Relaxed point defects in SrGeSe2 (P21/c)

Each is one defect in a periodic cell, named by the atoms that it adds and removes. Nearby atoms may have rearranged, and its site needn't be the most stable one. Unless it was free, the lattice is the bulk crystal's, which may come from another functional.

Sr in place of one Se atom (Ge16Se31Sr17, charge -4, atomic moments summing to 1 μB), loosely relaxed in r2SCAN+rVV10:
64
Lattice="-12.2677 0 -0.733 -6.1338 -12.0129 -0.3665 -6.6856 0 11.7849" pbc="T T T"
Sr -17.329 -10.481 -0.75
Ge -10.979 -5.286 -0.559
Sr -10.812 -10.712 -0.499
Se -10.065 -7.662 -0.537
Se -4.648 -1.775 -0.277
Se -4.262 -7.555 -0.244
Ge -4.679 -4.649 -0.213
Ge -14.243 -10.306 1.709
Sr -16.983 -7.509 2.107
Sr -13.924 -4.666 2.057
Se -16.662 -10.56 2.227
Se -14.228 -1.594 2.194
Se -7.763 -7.663 2.417
Sr -10.889 -7.472 2.352
Se -10.626 -10.513 2.547
Sr -7.852 -4.58 2.499
Se -4.758 -4.443 2.525
Se -8.113 -1.519 2.45
Ge -8.111 -10.332 2.646
Se -13.973 -7.804 2.589
Ge -10.624 -1.615 2.563
Se -10.904 -4.402 2.695
Ge -4.458 -1.726 2.885
Se -20.264 -10.304 4.563
Se -14.36 -4.463 5.145
Se -10.964 -1.577 5.126
Ge -14.344 -7.775 5.21
Se -16.862 -7.524 5.175
Ge -16.881 -4.359 5.173
Ge -10.777 -4.33 5.325
Sr -14.074 -1.401 5.278
Sr -17.265 -10.545 5.397
Se -10.771 -7.466 5.432
Se -14.145 -10.371 5.539
Ge -8.237 -7.598 5.527
Se -8.263 -4.425 5.523
Se -4.847 -1.6 5.503
Sr -7.951 -1.395 5.545
Sr -11.026 -10.515 5.634
Se -20.313 -7.432 7.374
Se -17.32 -4.261 7.676
Ge -19.205 -11.858 8.125
Sr -14.307 -4.601 8.185
Se -14.884 -1.648 8.188
Sr -17.327 -7.255 8.253
Ge -14.364 -10.317 8.426
Se -16.897 -10.238 8.363
Ge -17.396 -1.179 8.395
Se -14.195 -7.61 8.456
Sr -11.173 -7.339 8.47
Se -11.268 -4.229 8.484
Sr -8.108 -4.419 8.591
Se -8.413 -1.354 8.617
Se -10.909 -10.441 8.775
Ge -11.075 -1.637 8.913
Sr -20.749 -9.312 9.583
Se -20.953 -4.502 10.83
Ge -19.592 -6.623 10.93
Se -17.47 -1.429 10.91
Sr -14.435 -1.718 11.173
Se -14.578 -10.511 11.277
Ge -14.197 -7.526 11.261
Se -14.196 -4.777 11.271
Sr -8.262 -1.524 11.662

Sr in place of one Se atom (Ge16Se31Sr17, charge -3, atomic moments summing to 0.5 μB), loosely relaxed in r2SCAN+rVV10:
64
Lattice="-12.2677 0 -0.733 -6.1338 -12.0129 -0.3665 -6.6856 0 11.7849" pbc="T T T"
Sr -17.388 -10.482 -0.738
Ge -10.964 -5.21 -0.566
Se -10.117 -7.621 -0.476
Sr -10.922 -10.644 -0.4
Ge -4.69 -4.637 -0.268
Se -4.353 -7.483 -0.211
Se -8.006 -10.51 -0.114
Ge -14.222 -10.322 1.718
Sr -13.896 -4.692 1.96
Sr -16.966 -7.478 2.141
Se -14.229 -1.641 2.097
Se -16.647 -10.535 2.201
Ge -8.095 -10.315 2.448
Se -7.733 -7.676 2.431
Se -4.752 -4.409 2.414
Se -8.134 -1.548 2.412
Sr -10.846 -7.473 2.456
Sr -7.84 -4.603 2.489
Ge -10.649 -1.735 2.549
Se -10.593 -10.501 2.647
Se -13.94 -7.811 2.625
Se -10.885 -4.408 2.629
Ge -4.464 -1.717 2.817
Se -14.336 -4.557 5.082
Ge -16.873 -4.458 5.136
Se -10.93 -1.624 5.135
Sr -14.044 -1.523 5.134
Ge -14.287 -7.656 5.226
Se -16.807 -7.539 5.209
Sr -17.057 -10.566 5.323
Ge -10.699 -4.383 5.386
Se -4.81 -1.665 5.385
Se -10.674 -7.569 5.517
Se -8.197 -4.467 5.505
Sr -7.892 -1.432 5.481
Se -20.11 -10.554 5.622
Se -14.009 -10.364 5.696
Sr -10.89 -10.609 5.759
Ge -8.172 -7.846 5.79
Se -20.327 -7.358 7.511
Se -17.278 -4.282 7.616
Ge -19.398 -11.712 7.961
Sr -14.281 -4.578 8.137
Se -14.919 -1.592 8.13
Ge -14.344 -10.281 8.301
Sr -17.323 -7.282 8.293
Se -11.213 -4.225 8.273
Ge -17.455 -1.087 8.339
Se -16.901 -10.295 8.361
Se -14.207 -7.588 8.472
Sr -11.19 -7.305 8.483
Ge -11.009 -1.564 8.54
Se -8.369 -1.333 8.541
Sr -8.063 -4.368 8.552
Se -10.957 -10.406 8.865
Sr -20.859 -9.169 9.764
Se -21.001 -4.456 10.755
Se -17.64 -1.427 10.812
Ge -19.587 -6.535 10.951
Se -11.526 -1.621 11.091
Se -14.222 -4.793 11.233
Sr -14.643 -1.771 11.168
Ge -14.228 -7.429 11.302
Sr -8.449 -1.493 11.57

Ge in place of one Se atom (Ge17Se31Sr16, charge -3, atomic moments summing to 0.4 μB), loosely relaxed in r2SCAN+rVV10:
64
Lattice="-12.2677 0 -0.733 -6.1338 -12.0129 -0.3665 -6.6856 0 11.7849" pbc="T T T"
Sr -16.89 -10.526 -0.936
Ge -13.794 -10.392 -0.772
Sr -10.688 -10.561 -0.567
Se -10.412 -7.511 -0.594
Ge -10.435 -4.531 -0.507
Se -7.692 -10.36 -0.383
Se -4.335 -7.467 -0.209
Ge -4.266 -4.556 -0.131
Ge -14.144 -10.655 1.721
Se -10.854 -4.457 2.02
Se -16.934 -10.671 2.103
Sr -16.979 -7.536 2.063
Sr -13.96 -4.494 2.169
Se -14.207 -1.349 2.206
Sr -10.879 -7.522 2.43
Se -4.723 -4.443 2.4
Se -10.585 -10.607 2.512
Se -13.956 -7.575 2.542
Sr -7.822 -4.504 2.533
Ge -10.724 -1.364 2.55
Se -8.123 -1.386 2.508
Ge -7.954 -10.532 2.748
Se -7.823 -7.598 2.878
Ge -4.528 -1.328 2.911
Se -20.256 -10.405 4.719
Sr -17.181 -10.55 5.121
Ge -14.314 -7.668 5.069
Se -16.871 -7.506 5.107
Se -11.001 -1.614 5.126
Ge -16.856 -4.496 5.198
Se -14.332 -4.481 5.222
Sr -14.107 -1.457 5.254
Ge -8.176 -7.728 5.437
Sr -11.033 -10.553 5.523
Se -14.137 -10.351 5.503
Se -10.72 -7.52 5.483
Se -4.868 -1.598 5.469
Ge -10.716 -4.463 5.563
Se -8.191 -4.473 5.583
Sr -7.964 -1.427 5.564
Se -17.266 -4.431 7.715
Se -11.138 -4.417 8.084
Se -16.991 -10.574 8.169
Ge -14.39 -10.455 8.184
Sr -17.294 -7.497 8.151
Se -20.352 -7.548 8.266
Sr -14.241 -4.503 8.264
Se -14.489 -1.387 8.285
Ge -17.055 -1.327 8.295
Ge -20.609 -10.515 8.535
Sr -11.097 -7.502 8.533
Se -11.029 -10.613 8.576
Se -14.22 -7.625 8.56
Sr -8.102 -4.478 8.642
Se -8.34 -1.369 8.595
Ge -10.904 -1.341 8.639
Se -17.396 -1.606 10.834
Ge -20.684 -7.851 10.886
Se -20.725 -4.411 10.943
Ge -14.542 -7.755 11.162
Se -11.235 -1.585 11.16
Se -14.599 -4.513 11.293
Sr -14.339 -1.481 11.297
Sr -8.217 -1.407 11.66
